Relaxed structures from a DFT study of these cases:
- a 2-atom In cluster on α-cristobalite SiO2(101) with 4.9 F per nm²
- a single In adatom on α-cristobalite SiO2(101) with 4.9 F per nm²
- a 3-atom In cluster on α-cristobalite SiO2(101) with 4.9 F per nm²
- a 4-atom In cluster on α-cristobalite SiO2(101) with 4.9 F per nm²
- a 5-atom In cluster on α-cristobalite SiO2(101) with 4.9 F per nm²
- a 6-atom In cluster on α-cristobalite SiO2(101) with 4.9 F per nm²

They can include metastable forms and reference structures, such as a clean host or a free molecule. Learned potentials proposed many of the starting structures, and made any amorphous part.

A slab (F8H8In2O56Si32, net moment 2 μB), relaxed in r2SCAN+rVV10 with the first 40 atoms held:
106
Lattice="12.8567 0 0 -2.0524 12.6918 0 0 0 26.7" pbc="T T F"
H 7.08 2.814 2
H 3.353 5.987 2
H -0.375 9.16 2
H 8.755 12.333 2
H 1.73 0.184 2.474
H 10.859 3.357 2.474
H 7.132 6.53 2.474
H 3.405 9.703 2.474
O 5.86 1.102 3.332
O 2.133 4.275 3.332
O 11.262 7.448 3.332
O 7.535 10.621 3.332
Si 6.589 2.542 3.355
Si 2.862 5.715 3.355
Si -0.866 8.888 3.355
Si 8.264 12.061 3.355
Si 2.254 0.294 3.843
O 9.267 0.518 3.774
Si 11.383 3.467 3.843
O 5.539 3.691 3.774
Si 7.656 6.64 3.843
O 1.812 6.864 3.774
Si 3.929 9.813 3.843
O 10.941 10.037 3.774
O 0 2.816 3.898
O 9.129 5.989 3.898
O 5.402 9.162 3.898
O 1.675 12.335 3.898
Si 5.232 0.017 4.345
O 2.383 1.84 4.29
Si 1.505 3.19 4.345
O 11.512 5.013 4.29
Si 10.634 6.363 4.345
O 7.785 8.186 4.29
Si 6.907 9.536 4.345
O 4.058 11.359 4.29
O 7.806 2.578 4.414
O 4.078 5.75 4.414
O 0.351 8.923 4.414
O 9.48 12.096 4.414
Si 9.104 1.719 4.846
Si 5.376 4.892 4.845
Si 1.649 8.065 4.845
Si 10.778 11.237 4.846
O 10.408 2.673 4.866
O 6.68 5.847 4.866
O 2.954 9.019 4.866
O -0.774 12.192 4.866
O 5.262 0.651 5.832
O 1.534 3.821 5.832
O 10.668 6.996 5.832
O 6.934 10.159 5.836
O 8.904 1.122 6.331
O 5.176 4.295 6.33
O 1.446 7.473 6.33
O 10.579 10.642 6.332
Si 4.713 0.374 7.324
O 0.247 2.113 7.327
Si 0.991 3.548 7.327
O 9.38 5.284 7.317
Si 10.119 6.72 7.324
Si 6.396 9.894 7.333
O 1.931 11.624 7.317
O 5.664 8.454 7.355
O 3.658 1.517 7.743
O -0.053 4.704 7.742
O 9.074 7.877 7.736
O 5.348 11.049 7.742
Si 9.523 1.276 7.818
Si 5.797 4.433 7.817
Si 2.063 7.625 7.817
Si -1.657 10.795 7.818
O 10.993 0.613 7.881
O 7.273 3.785 7.867
O 3.536 6.965 7.864
O -0.186 10.135 7.877
O 9.674 2.83 8.23
O 5.935 5.987 8.241
O 2.219 9.178 8.233
O -1.514 12.349 8.232
Si 12.499 0.99 8.308
Si 8.776 4.162 8.301
Si 5.04 7.318 8.308
Si 1.321 10.509 8.305
O 5.934 0.417 8.379
O 2.213 3.586 8.377
O 11.331 6.756 8.386
O 7.62 9.945 8.383
O 8.54 0.507 8.836
Si 3.507 2.729 8.804
O 4.834 3.635 8.826
Si -0.218 5.911 8.802
O 1.075 6.864 8.83
Si 8.917 9.085 8.797
O 10.224 10.02 8.837
Si 5.183 12.26 8.798
F 12.525 1.545 9.778
F 8.802 4.722 9.769
F 5.059 7.867 9.791
F 1.35 11.074 9.771
F 3.29 2.138 10.239
F -0.427 5.329 10.241
F 8.697 8.501 10.234
F 4.972 11.674 10.236
In 3.506 5.914 11.671
In 4.092 7.508 14.145

A slab (F8H8In2O56Si32, net moment 2 μB), relaxed in r2SCAN+rVV10 with the first 40 atoms held:
106
Lattice="12.8567 0 0 -2.0524 12.6918 0 0 0 26.7" pbc="T T F"
H 7.08 2.814 2
H 3.353 5.987 2
H -0.375 9.16 2
H 8.755 12.333 2
H 1.73 0.184 2.474
H 10.859 3.357 2.474
H 7.132 6.53 2.474
H 3.405 9.703 2.474
O 5.86 1.102 3.332
O 2.133 4.275 3.332
O 11.262 7.448 3.332
O 7.535 10.621 3.332
Si 6.589 2.542 3.355
Si 2.862 5.715 3.355
Si -0.866 8.888 3.355
Si 8.264 12.061 3.355
Si 2.254 0.294 3.843
O 9.267 0.518 3.774
Si 11.383 3.467 3.843
O 5.539 3.691 3.774
Si 7.656 6.64 3.843
O 1.812 6.864 3.774
Si 3.929 9.813 3.843
O 10.941 10.037 3.774
O 0 2.816 3.898
O 9.129 5.989 3.898
O 5.402 9.162 3.898
O 1.675 12.335 3.898
Si 5.232 0.017 4.345
O 2.383 1.84 4.29
Si 1.505 3.19 4.345
O 11.512 5.013 4.29
Si 10.634 6.363 4.345
O 7.785 8.186 4.29
Si 6.907 9.536 4.345
O 4.058 11.359 4.29
O 7.806 2.578 4.414
O 4.078 5.75 4.414
O 0.351 8.923 4.414
O 9.48 12.096 4.414
Si 9.104 1.718 4.846
Si 5.376 4.892 4.845
Si 1.65 8.065 4.845
Si 10.779 11.238 4.845
O 10.408 2.673 4.867
O 6.681 5.846 4.866
O 2.953 9.021 4.866
O -0.774 12.193 4.865
O 5.264 0.647 5.833
O 1.528 3.814 5.837
O 10.661 6.988 5.836
O 6.94 10.167 5.833
O 8.898 1.124 6.331
O 5.171 4.296 6.329
O 1.45 7.47 6.33
O 10.582 10.644 6.33
Si 4.69 0.364 7.313
O 0.21 2.105 7.311
Si 0.96 3.538 7.322
O 9.357 5.268 7.308
Si 10.097 6.707 7.322
O 5.624 8.439 7.276
Si 6.366 9.876 7.313
O 1.886 11.623 7.286
O 3.646 1.523 7.722
O -0.083 4.697 7.732
O 9.046 7.861 7.727
O 5.316 11.032 7.72
Si 9.493 1.269 7.828
Si 5.773 4.446 7.823
Si 2.051 7.615 7.825
Si -1.69 10.798 7.83
O 10.963 0.607 7.91
O 7.241 3.781 7.898
O 3.523 6.96 7.905
O -0.217 10.136 7.919
O 5.922 5.999 8.24
O 2.196 9.177 8.231
O -1.539 12.352 8.243
Si 12.472 0.993 8.314
O 9.638 2.822 8.251
Si 8.751 4.161 8.31
Si 5.036 7.339 8.298
Si 1.3 10.507 8.287
O 5.889 0.381 8.392
O 2.17 3.566 8.39
O 11.303 6.745 8.392
O 7.561 9.9 8.396
O 8.497 0.493 8.827
Si 3.482 2.724 8.791
O 4.781 3.671 8.826
Si -0.243 5.901 8.8
O 1.063 6.836 8.821
Si 8.878 9.063 8.795
O 10.165 10.025 8.818
Si 5.151 12.23 8.789
F 5.109 7.94 9.749
F 12.522 1.57 9.775
F 8.792 4.741 9.77
F 1.39 11.106 9.754
F 3.288 2.123 10.225
F -0.441 5.306 10.235
F 8.69 8.469 10.232
F 4.945 11.632 10.224
In -0.45 10.09 11.925
In 2.241 8.743 12.095

A slab (F8H8In2O56Si32, net moment 2 μB), relaxed in r2SCAN+rVV10 with the first 40 atoms held:
106
Lattice="12.8567 0 0 -2.0524 12.6918 0 0 0 26.7" pbc="T T F"
H 7.08 2.814 2
H 3.353 5.987 2
H -0.375 9.16 2
H 8.755 12.333 2
H 1.73 0.184 2.474
H 10.859 3.357 2.474
H 7.132 6.53 2.474
H 3.405 9.703 2.474
O 5.86 1.102 3.332
O 2.133 4.275 3.332
O 11.262 7.448 3.332
O 7.535 10.621 3.332
Si 6.589 2.542 3.355
Si 2.862 5.715 3.355
Si -0.866 8.888 3.355
Si 8.264 12.061 3.355
Si 2.254 0.294 3.843
O 9.267 0.518 3.774
Si 11.383 3.467 3.843
O 5.539 3.691 3.774
Si 7.656 6.64 3.843
O 1.812 6.864 3.774
Si 3.929 9.813 3.843
O 10.941 10.037 3.774
O 0 2.816 3.898
O 9.129 5.989 3.898
O 5.402 9.162 3.898
O 1.675 12.335 3.898
Si 5.232 0.017 4.345
O 2.383 1.84 4.29
Si 1.505 3.19 4.345
O 11.512 5.013 4.29
Si 10.634 6.363 4.345
O 7.785 8.186 4.29
Si 6.907 9.536 4.345
O 4.058 11.359 4.29
O 7.806 2.578 4.414
O 4.078 5.75 4.414
O 0.351 8.923 4.414
O 9.48 12.096 4.414
Si 9.105 1.719 4.845
Si 5.377 4.892 4.846
Si 1.649 8.065 4.845
Si 10.778 11.238 4.845
O 10.408 2.675 4.865
O 6.681 5.847 4.866
O 2.954 9.019 4.866
O -0.774 12.192 4.865
O 5.26 0.646 5.833
O 1.536 3.825 5.831
O 10.664 6.996 5.832
O 6.932 10.166 5.833
O 8.915 1.117 6.328
O 5.178 4.299 6.333
O 1.446 7.469 6.33
O 10.577 10.641 6.329
Si 4.703 0.378 7.324
O 0.239 2.118 7.312
Si 0.981 3.552 7.321
O 9.354 5.304 7.323
Si 10.108 6.734 7.322
O 5.638 8.464 7.327
Si 6.379 9.899 7.324
O 1.908 11.635 7.323
O 3.662 1.541 7.728
O -0.064 4.71 7.729
O 9.069 7.896 7.732
O 5.328 11.052 7.732
Si 9.522 1.276 7.821
Si 5.781 4.456 7.826
Si 2.055 7.626 7.821
Si -1.668 10.8 7.818
O 10.994 0.621 7.899
O 7.253 3.799 7.902
O 3.526 6.968 7.89
O -0.2 10.133 7.886
O 9.667 2.84 8.201
O 5.927 6.011 8.236
O 2.201 9.18 8.234
O -1.512 12.355 8.222
Si 12.504 0.997 8.307
Si 8.767 4.165 8.296
Si 5.033 7.344 8.312
Si 1.307 10.514 8.308
O 5.918 0.416 8.383
O 2.194 3.592 8.383
O 11.322 6.765 8.384
O 7.595 9.944 8.384
O 8.528 0.503 8.819
Si 3.495 2.739 8.798
O 4.793 3.688 8.836
Si -0.231 5.914 8.792
O 1.071 6.857 8.837
Si 8.9 9.098 8.797
O 10.203 10.038 8.838
Si 5.171 12.26 8.796
F 12.571 1.561 9.772
F 8.83 4.726 9.77
F 5.063 7.902 9.781
F 1.337 11.066 9.779
F 3.284 2.151 10.234
F -0.448 5.326 10.229
F 8.695 8.502 10.232
F 4.969 11.669 10.232
In 9.467 2.488 12.009
In 9.569 4.089 14.554

A slab (F8H8In2O56Si32, net moment 2 μB), relaxed in r2SCAN+rVV10 with the first 40 atoms held:
106
Lattice="12.8567 0 0 -2.0524 12.6918 0 0 0 26.7" pbc="T T F"
H 7.08 2.814 2
H 3.353 5.987 2
H -0.375 9.16 2
H 8.755 12.333 2
H 1.73 0.184 2.474
H 10.859 3.357 2.474
H 7.132 6.53 2.474
H 3.405 9.703 2.474
O 5.86 1.102 3.332
O 2.133 4.275 3.332
O 11.262 7.448 3.332
O 7.535 10.621 3.332
Si 6.589 2.542 3.355
Si 2.862 5.715 3.355
Si -0.866 8.888 3.355
Si 8.264 12.061 3.355
Si 2.254 0.294 3.843
O 9.267 0.518 3.774
Si 11.383 3.467 3.843
O 5.539 3.691 3.774
Si 7.656 6.64 3.843
O 1.812 6.864 3.774
Si 3.929 9.813 3.843
O 10.941 10.037 3.774
O 0 2.816 3.898
O 9.129 5.989 3.898
O 5.402 9.162 3.898
O 1.675 12.335 3.898
Si 5.232 0.017 4.345
O 2.383 1.84 4.29
Si 1.505 3.19 4.345
O 11.512 5.013 4.29
Si 10.634 6.363 4.345
O 7.785 8.186 4.29
Si 6.907 9.536 4.345
O 4.058 11.359 4.29
O 7.806 2.578 4.414
O 4.078 5.75 4.414
O 0.351 8.923 4.414
O 9.48 12.096 4.414
Si 9.103 1.718 4.846
Si 5.376 4.892 4.846
Si 1.65 8.065 4.845
Si 10.779 11.239 4.845
O 10.408 2.673 4.865
O 6.68 5.846 4.866
O 2.953 9.021 4.865
O -0.774 12.193 4.865
O 5.264 0.647 5.833
O 1.53 3.818 5.835
O 10.66 6.989 5.835
O 6.939 10.167 5.833
O 8.901 1.123 6.331
O 5.173 4.298 6.33
O 1.451 7.472 6.33
O 10.58 10.646 6.33
Si 4.703 0.371 7.318
O 0.23 2.102 7.311
Si 0.969 3.539 7.322
O 9.361 5.273 7.314
Si 10.102 6.709 7.323
O 5.628 8.447 7.291
Si 6.373 9.88 7.316
O 1.903 11.628 7.302
O 3.659 1.527 7.729
O -0.079 4.691 7.737
O 9.053 7.862 7.735
O 5.327 11.037 7.727
Si 9.504 1.272 7.825
Si 5.778 4.45 7.823
Si 2.054 7.615 7.825
Si -1.683 10.799 7.826
O 10.974 0.614 7.898
O 7.246 3.786 7.895
O 3.526 6.962 7.901
O -0.209 10.142 7.904
O 9.645 2.825 8.245
O 5.927 6.004 8.237
O 2.196 9.175 8.236
O -1.532 12.351 8.243
Si 12.483 0.994 8.312
Si 8.755 4.162 8.31
Si 5.037 7.34 8.302
Si 1.305 10.508 8.29
O 5.909 0.395 8.388
O 2.182 3.574 8.386
O 11.312 6.746 8.387
O 7.573 9.906 8.392
O 8.518 0.493 8.83
Si 3.491 2.732 8.793
O 4.789 3.68 8.832
Si -0.238 5.9 8.8
O 1.069 6.834 8.823
Si 8.888 9.068 8.797
O 10.178 10.024 8.82
Si 5.166 12.24 8.792
F 12.527 1.573 9.772
F 8.796 4.736 9.772
F 5.099 7.928 9.758
F 1.384 11.097 9.759
F 3.289 2.134 10.227
F -0.439 5.312 10.237
F 8.693 8.483 10.236
F 4.955 11.646 10.227
In 1.733 8.838 12.028
In -0.702 10.597 11.991

A slab (F8H8In2O56Si32, net moment 2 μB), relaxed in r2SCAN+rVV10 with the first 40 atoms held:
106
Lattice="12.8567 0 0 -2.0524 12.6918 0 0 0 26.7" pbc="T T F"
H 7.08 2.814 2
H 3.353 5.987 2
H -0.375 9.16 2
H 8.755 12.333 2
H 1.73 0.184 2.474
H 10.859 3.357 2.474
H 7.132 6.53 2.474
H 3.405 9.703 2.474
O 5.86 1.102 3.332
O 2.133 4.275 3.332
O 11.262 7.448 3.332
O 7.535 10.621 3.332
Si 6.589 2.542 3.355
Si 2.862 5.715 3.355
Si -0.866 8.888 3.355
Si 8.264 12.061 3.355
Si 2.254 0.294 3.843
O 9.267 0.518 3.774
Si 11.383 3.467 3.843
O 5.539 3.691 3.774
Si 7.656 6.64 3.843
O 1.812 6.864 3.774
Si 3.929 9.813 3.843
O 10.941 10.037 3.774
O 0 2.816 3.898
O 9.129 5.989 3.898
O 5.402 9.162 3.898
O 1.675 12.335 3.898
Si 5.232 0.017 4.345
O 2.383 1.84 4.29
Si 1.505 3.19 4.345
O 11.512 5.013 4.29
Si 10.634 6.363 4.345
O 7.785 8.186 4.29
Si 6.907 9.536 4.345
O 4.058 11.359 4.29
O 7.806 2.578 4.414
O 4.078 5.75 4.414
O 0.351 8.923 4.414
O 9.48 12.096 4.414
Si 9.103 1.718 4.845
Si 5.377 4.892 4.845
Si 1.649 8.065 4.846
Si 10.778 11.238 4.845
O 10.407 2.675 4.866
O 6.681 5.847 4.865
O 2.953 9.019 4.865
O -0.775 12.193 4.866
O 5.259 0.646 5.833
O 1.536 3.82 5.834
O 10.666 6.99 5.834
O 6.937 10.168 5.833
O 8.9 1.124 6.329
O 5.18 4.301 6.331
O 1.445 7.47 6.331
O 10.577 10.642 6.33
Si 4.709 0.372 7.326
O 0.231 2.11 7.31
Si 0.978 3.542 7.321
O 9.374 5.283 7.329
Si 10.114 6.721 7.324
O 5.637 8.458 7.311
Si 6.378 9.894 7.321
O 1.914 11.629 7.323
O 3.662 1.528 7.736
O -0.066 4.704 7.729
O 9.068 7.878 7.728
O 5.333 11.049 7.732
Si 9.513 1.266 7.819
Si 5.782 4.46 7.825
Si 2.06 7.623 7.819
Si -1.668 10.797 7.82
O 10.985 0.612 7.88
O 7.255 3.798 7.891
O 3.53 6.962 7.883
O -0.199 10.134 7.888
O 9.655 2.824 8.235
O 5.936 6.016 8.23
O 2.203 9.176 8.235
O -1.52 12.352 8.232
Si 12.491 0.991 8.302
Si 8.765 4.157 8.3
Si 5.035 7.345 8.307
Si 1.309 10.51 8.31
O 5.925 0.412 8.383
O 2.183 3.574 8.391
O 11.327 6.761 8.386
O 7.594 9.928 8.382
O 8.54 0.485 8.83
Si 3.496 2.734 8.798
O 4.786 3.69 8.822
Si -0.225 5.908 8.793
O 1.078 6.848 8.833
Si 8.901 9.083 8.791
O 10.201 10.027 8.832
Si 5.173 12.252 8.803
F 12.525 1.559 9.767
F 8.82 4.716 9.782
F 5.065 7.921 9.769
F 1.341 11.071 9.777
F 3.296 2.148 10.237
F -0.437 5.317 10.229
F 8.699 8.484 10.226
F 4.961 11.647 10.232
In 7.257 2.886 11.741
In 7.033 5.809 12.332

A slab (F8H8In2O56Si32, net moment 2 μB), relaxed in r2SCAN+rVV10 with the first 40 atoms held:
106
Lattice="12.8567 0 0 -2.0524 12.6918 0 0 0 26.7" pbc="T T F"
H 7.08 2.814 2
H 3.353 5.987 2
H -0.375 9.16 2
H 8.755 12.333 2
H 1.73 0.184 2.474
H 10.859 3.357 2.474
H 7.132 6.53 2.474
H 3.405 9.703 2.474
O 5.86 1.102 3.332
O 2.133 4.275 3.332
O 11.262 7.448 3.332
O 7.535 10.621 3.332
Si 6.589 2.542 3.355
Si 2.862 5.715 3.355
Si -0.866 8.888 3.355
Si 8.264 12.061 3.355
Si 2.254 0.294 3.843
O 9.267 0.518 3.774
Si 11.383 3.467 3.843
O 5.539 3.691 3.774
Si 7.656 6.64 3.843
O 1.812 6.864 3.774
Si 3.929 9.813 3.843
O 10.941 10.037 3.774
O 0 2.816 3.898
O 9.129 5.989 3.898
O 5.402 9.162 3.898
O 1.675 12.335 3.898
Si 5.232 0.017 4.345
O 2.383 1.84 4.29
Si 1.505 3.19 4.345
O 11.512 5.013 4.29
Si 10.634 6.363 4.345
O 7.785 8.186 4.29
Si 6.907 9.536 4.345
O 4.058 11.359 4.29
O 7.806 2.578 4.414
O 4.078 5.75 4.414
O 0.351 8.923 4.414
O 9.48 12.096 4.414
Si 9.104 1.719 4.845
Si 5.376 4.891 4.845
Si 1.65 8.065 4.845
Si 10.778 11.238 4.846
O 10.407 2.673 4.866
O 6.679 5.847 4.866
O 2.954 9.02 4.865
O -0.775 12.192 4.866
O 5.263 0.648 5.833
O 1.532 3.818 5.834
O 10.664 6.992 5.834
O 6.939 10.163 5.835
O 8.901 1.124 6.33
O 5.171 4.296 6.329
O 1.453 7.472 6.33
O 10.573 10.644 6.331
Si 4.701 0.371 7.32
O 0.239 2.102 7.316
Si 0.98 3.539 7.324
O 9.358 5.275 7.302
Si 10.103 6.709 7.32
O 5.643 8.451 7.321
Si 6.384 9.888 7.322
O 1.907 11.627 7.306
O 3.657 1.526 7.732
O -0.07 4.692 7.738
O 9.057 7.868 7.73
O 5.336 11.043 7.73
Si 9.511 1.275 7.821
Si 5.782 4.437 7.82
Si 2.051 7.629 7.826
Si -1.672 10.792 7.821
O 10.98 0.613 7.889
O 7.254 3.781 7.882
O 3.524 6.968 7.9
O -0.202 10.131 7.885
O 9.656 2.829 8.238
O 5.925 5.993 8.239
O 2.204 9.185 8.234
O -1.53 12.345 8.242
Si 12.488 0.989 8.308
Si 8.761 4.162 8.3
Si 5.037 7.328 8.298
Si 1.304 10.515 8.303
O 5.915 0.402 8.385
O 2.193 3.578 8.386
O 11.306 6.737 8.393
O 7.595 9.924 8.388
O 8.524 0.502 8.83
Si 3.495 2.728 8.804
O 4.808 3.656 8.831
Si -0.235 5.9 8.798
O 1.052 6.859 8.82
Si 8.9 9.072 8.794
O 10.202 10.014 8.831
Si 5.17 12.25 8.791
F 12.522 1.558 9.773
F 8.796 4.739 9.762
F 5.098 7.894 9.777
F 1.335 11.096 9.764
F 3.286 2.121 10.232
F -0.431 5.317 10.239
F 8.69 8.484 10.231
F 4.97 11.652 10.227
In 3.511 6.002 11.761
In 3.321 8.953 12.319

A slab (F8H8In2O56Si32, net moment 2 μB), relaxed in r2SCAN+rVV10 with the first 40 atoms held:
106
Lattice="12.8567 0 0 -2.0524 12.6918 0 0 0 26.7" pbc="T T F"
H 7.08 2.814 2
H 3.353 5.987 2
H -0.375 9.16 2
H 8.755 12.333 2
H 1.73 0.184 2.474
H 10.859 3.357 2.474
H 7.132 6.53 2.474
H 3.405 9.703 2.474
O 5.86 1.102 3.332
O 2.133 4.275 3.332
O 11.262 7.448 3.332
O 7.535 10.621 3.332
Si 6.589 2.542 3.355
Si 2.862 5.715 3.355
Si -0.866 8.888 3.355
Si 8.264 12.061 3.355
Si 2.254 0.294 3.843
O 9.267 0.518 3.774
Si 11.383 3.467 3.843
O 5.539 3.691 3.774
Si 7.656 6.64 3.843
O 1.812 6.864 3.774
Si 3.929 9.813 3.843
O 10.941 10.037 3.774
O 0 2.816 3.898
O 9.129 5.989 3.898
O 5.402 9.162 3.898
O 1.675 12.335 3.898
Si 5.232 0.017 4.345
O 2.383 1.84 4.29
Si 1.505 3.19 4.345
O 11.512 5.013 4.29
Si 10.634 6.363 4.345
O 7.785 8.186 4.29
Si 6.907 9.536 4.345
O 4.058 11.359 4.29
O 7.806 2.578 4.414
O 4.078 5.75 4.414
O 0.351 8.923 4.414
O 9.48 12.096 4.414
Si 9.103 1.719 4.845
Si 5.377 4.892 4.846
Si 1.649 8.065 4.845
Si 10.778 11.238 4.845
O 10.407 2.674 4.866
O 6.681 5.847 4.865
O 2.953 9.019 4.866
O -0.775 12.193 4.865
O 5.259 0.644 5.835
O 1.535 3.817 5.835
O 10.669 6.99 5.834
O 6.939 10.166 5.834
O 8.897 1.125 6.329
O 5.18 4.301 6.332
O 1.442 7.471 6.329
O 10.577 10.644 6.33
Si 4.7 0.366 7.323
O 0.22 2.105 7.302
Si 0.969 3.538 7.319
O 9.36 5.277 7.307
Si 10.105 6.713 7.318
O 5.62 8.453 7.293
Si 6.367 9.886 7.317
O 1.898 11.625 7.311
O 3.655 1.524 7.733
O -0.074 4.7 7.726
O 9.059 7.871 7.72
O 5.326 11.044 7.729
Si 9.501 1.267 7.821
Si 5.772 4.46 7.83
Si 2.046 7.623 7.822
Si -1.679 10.798 7.824
O 10.973 0.612 7.89
O 7.245 3.799 7.908
O 3.514 6.958 7.893
O -0.211 10.134 7.904
O 9.645 2.824 8.238
O 5.923 6.016 8.236
O 2.191 9.177 8.238
O -1.534 12.351 8.24
Si 12.481 0.994 8.304
Si 8.759 4.16 8.296
Si 5.021 7.347 8.3
Si 1.3 10.512 8.31
O 5.909 0.398 8.39
O 2.169 3.563 8.395
O 11.307 6.744 8.392
O 7.575 9.907 8.389
O 8.523 0.488 8.828
Si 3.488 2.729 8.796
O 4.774 3.689 8.823
Si -0.237 5.9 8.794
O 1.058 6.851 8.831
Si 8.89 9.071 8.788
O 10.184 10.025 8.827
Si 5.163 12.244 8.802
F 12.521 1.573 9.764
F 8.835 4.738 9.769
F 5.062 7.94 9.755
F 1.347 11.085 9.773
F 3.293 2.137 10.234
F -0.441 5.306 10.229
F 8.7 8.465 10.222
F 4.959 11.639 10.231
In 7.351 2.891 11.804
In 7.054 5.839 12.211

A slab (F8H8In2O56Si32, net moment 2 μB), relaxed in PBEsol with the first 40 atoms held:
106
Lattice="12.8567 0 0 -2.0524 12.6918 0 0 0 26.7" pbc="T T F"
H 7.08 2.814 2
H 3.353 5.987 2
H -0.375 9.16 2
H 8.755 12.333 2
H 1.73 0.184 2.474
H 10.859 3.357 2.474
H 7.132 6.53 2.474
H 3.405 9.703 2.474
O 5.86 1.102 3.332
O 2.133 4.275 3.332
O 11.262 7.448 3.332
O 7.535 10.621 3.332
Si 6.589 2.542 3.355
Si 2.862 5.715 3.355
Si -0.866 8.888 3.355
Si 8.264 12.061 3.355
Si 2.254 0.294 3.843
O 9.267 0.518 3.774
Si 11.383 3.467 3.843
O 5.539 3.691 3.774
Si 7.656 6.64 3.843
O 1.812 6.864 3.774
Si 3.929 9.813 3.843
O 10.941 10.037 3.774
O 0 2.816 3.898
O 9.129 5.989 3.898
O 5.402 9.162 3.898
O 1.675 12.335 3.898
Si 5.232 0.017 4.345
O 2.383 1.84 4.29
Si 1.505 3.19 4.345
O 11.512 5.013 4.29
Si 10.634 6.363 4.345
O 7.785 8.186 4.29
Si 6.907 9.536 4.345
O 4.058 11.359 4.29
O 7.806 2.578 4.414
O 4.078 5.75 4.414
O 0.351 8.923 4.414
O 9.48 12.096 4.414
Si 9.107 1.718 4.858
O 10.414 2.675 4.883
Si 5.379 4.891 4.858
O 6.686 5.848 4.882
Si 1.652 8.064 4.858
O 2.959 9.022 4.882
Si 10.782 11.237 4.859
O -0.768 12.195 4.882
O 5.263 0.64 5.846
O 1.531 3.813 5.846
O 10.661 6.985 5.846
O 6.939 10.16 5.846
O 8.902 1.13 6.355
O 5.175 4.303 6.354
O 1.45 7.478 6.355
O 10.584 10.651 6.356
Si 4.709 0.377 7.345
Si 0.977 3.549 7.347
Si 10.111 6.72 7.347
O 5.63 8.456 7.348
Si 6.382 9.891 7.343
O 0.229 2.112 7.36
O 9.361 5.283 7.362
O 1.905 11.633 7.358
O 3.662 1.544 7.747
O 5.332 11.058 7.746
O -0.074 4.711 7.754
O 9.059 7.884 7.751
O 10.981 0.604 7.929
Si 9.512 1.282 7.854
O 7.254 3.776 7.927
Si 5.787 4.458 7.852
O 3.531 6.949 7.928
Si 2.062 7.625 7.855
O -0.2 10.13 7.941
Si -1.671 10.806 7.859
O 9.671 2.836 8.286
O 5.95 6.012 8.28
O 2.222 9.183 8.283
O -1.508 12.361 8.287
O 5.921 0.427 8.419
Si 12.486 0.997 8.365
O 2.193 3.601 8.417
Si 8.76 4.166 8.363
O 11.324 6.775 8.418
Si 5.038 7.342 8.358
O 7.587 9.939 8.423
Si 1.311 10.511 8.357
Si 3.499 2.742 8.828
Si -0.23 5.912 8.834
Si 8.897 9.082 8.832
Si 5.173 12.255 8.827
O 8.529 0.512 8.88
O 4.802 3.692 8.88
O 1.081 6.85 8.876
O 10.194 10.039 8.875
F 12.516 1.56 9.84
F 8.788 4.723 9.841
F 5.079 7.908 9.832
F 1.378 11.09 9.838
F 3.288 2.143 10.27
F -0.443 5.318 10.277
F 8.689 8.489 10.276
F 4.956 11.659 10.27
In -0.708 10.521 12.199
In 1.704 8.731 12.273

A slab (F8H8In2O56Si32, net moment 2 μB), relaxed in rev-vdW-DF2 with the first 40 atoms held:
106
Lattice="12.8567 0 0 -2.0524 12.6918 0 0 0 26.7" pbc="T T F"
H 7.08 2.814 2
H 3.353 5.987 2
H -0.375 9.16 2
H 8.755 12.333 2
H 1.73 0.184 2.474
H 10.859 3.357 2.474
H 7.132 6.53 2.474
H 3.405 9.703 2.474
O 5.86 1.102 3.332
O 2.133 4.275 3.332
O 11.262 7.448 3.332
O 7.535 10.621 3.332
Si 6.589 2.542 3.355
Si 2.862 5.715 3.355
Si -0.866 8.888 3.355
Si 8.264 12.061 3.355
Si 2.254 0.294 3.843
O 9.267 0.518 3.774
Si 11.383 3.467 3.843
O 5.539 3.691 3.774
Si 7.656 6.64 3.843
O 1.812 6.864 3.774
Si 3.929 9.813 3.843
O 10.941 10.037 3.774
O 0 2.816 3.898
O 9.129 5.989 3.898
O 5.402 9.162 3.898
O 1.675 12.335 3.898
Si 5.232 0.017 4.345
O 2.383 1.84 4.29
Si 1.505 3.19 4.345
O 11.512 5.013 4.29
Si 10.634 6.363 4.345
O 7.785 8.186 4.29
Si 6.907 9.536 4.345
O 4.058 11.359 4.29
O 7.806 2.578 4.414
O 4.078 5.75 4.414
O 0.351 8.923 4.414
O 9.48 12.096 4.414
Si 9.105 1.715 4.865
O 10.415 2.674 4.893
Si 5.377 4.888 4.864
O 6.688 5.847 4.892
Si 1.651 8.061 4.864
O 2.96 9.022 4.892
Si 10.78 11.234 4.864
O -0.766 12.194 4.892
O 5.266 0.655 5.844
O 1.531 3.823 5.847
O 10.661 6.996 5.846
O 6.939 10.171 5.846
O 8.892 1.11 6.357
O 5.164 4.284 6.357
O 1.44 7.456 6.355
O 10.57 10.632 6.356
Si 4.69 0.375 7.334
O 0.22 2.095 7.33
Si 0.957 3.545 7.34
O 9.354 5.265 7.332
Si 10.091 6.715 7.341
O 5.622 8.438 7.316
Si 6.363 9.886 7.336
O 1.896 11.617 7.314
O 3.627 1.532 7.739
O -0.107 4.7 7.748
O 9.024 7.87 7.745
O 5.298 11.044 7.74
O 10.978 0.571 7.93
Si 9.508 1.256 7.859
O 7.251 3.744 7.926
Si 5.782 4.432 7.857
O 3.529 6.917 7.928
Si 2.057 7.6 7.856
O -0.202 10.098 7.93
Si -1.676 10.781 7.859
Si 12.489 0.98 8.35
O 9.678 2.816 8.283
Si 8.763 4.149 8.348
O 5.957 5.993 8.277
Si 5.041 7.325 8.343
O 2.231 9.167 8.269
Si 1.314 10.496 8.326
O -1.5 12.341 8.28
O 5.892 0.418 8.426
O 2.165 3.595 8.426
O 11.297 6.77 8.427
O 7.561 9.932 8.431
Si 3.472 2.728 8.831
Si -0.255 5.9 8.838
Si 8.873 9.068 8.836
Si 5.146 12.24 8.831
O 8.513 0.489 8.882
O 4.786 3.671 8.883
O 1.066 6.833 8.878
O 10.181 10.017 8.876
F 12.528 1.565 9.822
F 8.797 4.732 9.822
F 5.09 7.917 9.812
F 1.388 11.101 9.804
F 3.261 2.112 10.271
F -0.467 5.294 10.282
F 8.665 8.463 10.281
F 4.926 11.63 10.273
In 1.76 8.773 12.247
In -0.712 10.586 12.195
